Relaxed point defects in Ti2Ge3Si (C2221)

Each is one defect in a periodic cell, named by the atoms that it adds and removes. Nearby atoms may have rearranged, and its site needn't be the most stable one. Unless it was free, the lattice is the bulk crystal's, which may come from another functional.

One interstitial C atom (CGe36Si12Ti24), relaxed in r2SCAN with the lattice free:
73
Lattice="0.0193 8.5379 0.006 7.4309 -4.2518 0.0056 14.8223 -17.0539 -17.5676" pbc="T T T"
Ge 18.605 -18.467 -17.555
Ge 18.57 -15.689 -17.555
Ge 21.049 -19.91 -17.452
Ti 16.114 -17.075 -17.45
Ti 21.023 -17.041 -17.54
Ge 16.123 -14.156 -17.494
Ti 18.526 -12.759 -17.493
Ge 21.088 -14.173 -17.442
Si 19.794 -17.766 -15.358
Ge 14.853 -12.086 -15.36
Ti 17.333 -10.659 -15.374
Ge 17.328 -16.329 -15.312
Ti 14.859 -14.925 -15.321
Ti 19.797 -14.93 -15.338
Si 17.331 -13.513 -15.332
Ge 19.796 -12.084 -15.306
Si 14.855 -9.219 -15.31
Ge 13.568 -14.203 -13.194
Ge 18.537 -14.197 -13.174
Ti 11.149 -12.798 -13.162
Ti 16.097 -12.787 -13.162
Ge 16.07 -9.938 -13.193
Ge 13.583 -11.378 -13.14
Ge 18.528 -11.358 -13.13
Ti 13.631 -8.521 -13.143
Ge 16.073 -7.1 -13.108
Ge 14.84 -13.494 -10.98
Si 12.369 -12.076 -10.983
Ti 9.889 -10.654 -10.974
Ti 14.851 -10.643 -10.989
Ge 12.369 -9.23 -10.983
Si 9.889 -7.814 -10.992
Si 14.858 -7.806 -10.978
Ti 12.376 -6.381 -10.986
Ge 9.903 -4.971 -10.991
Ge 13.633 -9.943 -8.788
Ti 11.1 -8.544 -8.819
Ge 8.688 -7.126 -8.839
Ge 13.653 -7.107 -8.842
Ge 11.159 -5.668 -8.781
Ti 8.658 -4.263 -8.818
Ti 13.606 -4.257 -8.784
Ge 11.18 -2.85 -8.823
Ge 8.684 -1.415 -8.765
Ge 12.324 -7.768 -6.698
Si 7.458 -5.03 -6.688
Ti 9.89 -6.408 -6.608
Si 12.369 -4.99 -6.602
Ge 9.912 -3.554 -6.61
Ti 7.416 -2.169 -6.609
Ti 12.381 -2.129 -6.617
Si 9.891 -0.723 -6.61
Ge 7.438 0.696 -6.608
Ti 6.128 -4.325 -4.611
Ge 8.633 -5.677 -4.469
Ge 6.151 -1.39 -4.456
Ge 11.09 -1.407 -4.456
Ge 11.103 -7.122 -4.402
Ti 11.154 -4.261 -4.401
Ge 8.671 -2.847 -4.393
Ti 8.685 0.016 -4.403
Ge 6.172 1.368 -4.401
C 6.307 -4.171 -2.701
Ti 5.044 -2.287 -2.215
Ge 2.466 -0.728 -2.205
Ge 7.421 -0.703 -2.21
Si 4.974 0.738 -2.209
Ti 2.484 2.137 -2.207
Ti 7.376 2.3 -2.221
Si 2.499 5.002 -2.208
Ge 4.819 3.38 -2.039
Si 7.642 -3.309 -1.896
Ge 1.27 5.688 -0.042
